Relaxed structures from a DFT study of gaseous NiCl; name: nickel monochloride

They can include metastable forms and fragments. An ion may have rearranged or come apart. Learned potentials proposed many of the starting structures.

The cation of NiCl (1 Cl and 1 Ni atoms, charge +1, triplet), relaxed in ωB97X-D3(BJ):
2
pbc="F F F"
Ni 0.543 0.845 0.133
Cl -0.543 -0.845 -0.133

The anion of NiCl (1 Cl and 1 Ni atoms, charge -1, triplet), relaxed in ωB97X-D3(BJ):
2
pbc="F F F"
Ni 0.608 0.92 0.177
Cl -0.608 -0.92 -0.177
